Relaxed structures from a DFT study of the gas-phase reaction Si(CH3)2(N(CH3)2)2 + cyclo[NHSiH2NHSiH2] → Si(CH3)2(N(CH3)2)(NHSiH2NHSiH2N(CH3)2); second reactant: a molecular model of a silazane ring of two Si, surface modeled: silicon nitride

They can include metastable forms and fragments. Learned potentials proposed many of the starting structures.

A free molecule (6 C, 24 H, 4 N and 3 Si atoms, singlet), relaxed in ωB97X-D3(BJ):
37
pbc="F F F"
C 2.098 3.491 -0.504
H 1.954 4.567 -0.714
H 2.956 3.394 0.179
H 2.366 2.992 -1.456
N 0.908 2.916 0.093
C -0.28 3.037 -0.725
H -0.146 2.563 -1.717
H -0.54 4.099 -0.892
H -1.133 2.551 -0.232
Si 1.06 1.809 1.385
H -0.33 1.477 1.795
H 1.776 2.423 2.54
N 2.007 0.427 0.965
H 2.567 0.028 1.707
Si 1.99 -0.42 -0.533
H 1.364 0.51 -1.506
H 3.378 -0.731 -0.979
N 1.173 -1.931 -0.454
H 1.654 -2.745 -0.805
Si -0.405 -2.135 0.225
C -0.388 -2.148 2.092
H 0.33 -2.91 2.438
H -1.371 -2.398 2.52
H -0.067 -1.175 2.494
C -1.076 -3.769 -0.396
H -2.087 -3.949 0.002
H -0.44 -4.612 -0.08
H -1.139 -3.785 -1.496
N -1.321 -0.764 -0.307
C -2.441 -0.257 0.464
H -2.61 0.811 0.242
H -3.387 -0.792 0.243
H -2.242 -0.339 1.54
C -1.51 -0.597 -1.738
H -0.644 -0.996 -2.285
H -2.419 -1.114 -2.107
H -1.605 0.472 -1.997

The reactants' complex (6 C, 24 H, 4 N and 3 Si atoms, singlet), relaxed in ωB97X-D3(BJ):
37
pbc="F F F"
C 0.657 2.087 0.367
H -0.009 2.94 0.132
H 1.17 1.777 -0.553
H 1.421 2.44 1.077
N -0.069 0.956 0.947
C -0.677 1.349 2.22
H -1.321 2.241 2.118
H -1.283 0.526 2.625
H 0.112 1.577 2.956
Si -1.224 0.163 -0.148
C -1.64 -1.528 0.503
H -2.046 -1.463 1.524
H -2.411 -1.991 -0.134
H -0.762 -2.188 0.533
C -2.774 1.216 -0.195
H -2.564 2.275 -0.413
H -3.46 0.844 -0.973
H -3.308 1.176 0.767
N -0.555 0.049 -1.736
C -0.33 -1.216 -2.414
H 0.595 -1.176 -3.018
H -1.162 -1.472 -3.1
H -0.213 -2.033 -1.691
C -0.653 1.166 -2.66
H 0.283 1.286 -3.236
H -1.478 1.031 -3.387
H -0.833 2.108 -2.124
N 1.891 -0.979 0.013
H 1.517 -0.498 -0.783
Si 3.157 -2.129 0.255
H 4.456 -1.78 -0.392
H 2.848 -3.524 -0.182
N 3.007 -1.81 1.931
H 3.302 -2.317 2.744
Si 1.697 -0.637 1.705
H 2.139 0.669 2.261
H 0.518 -1.135 2.461
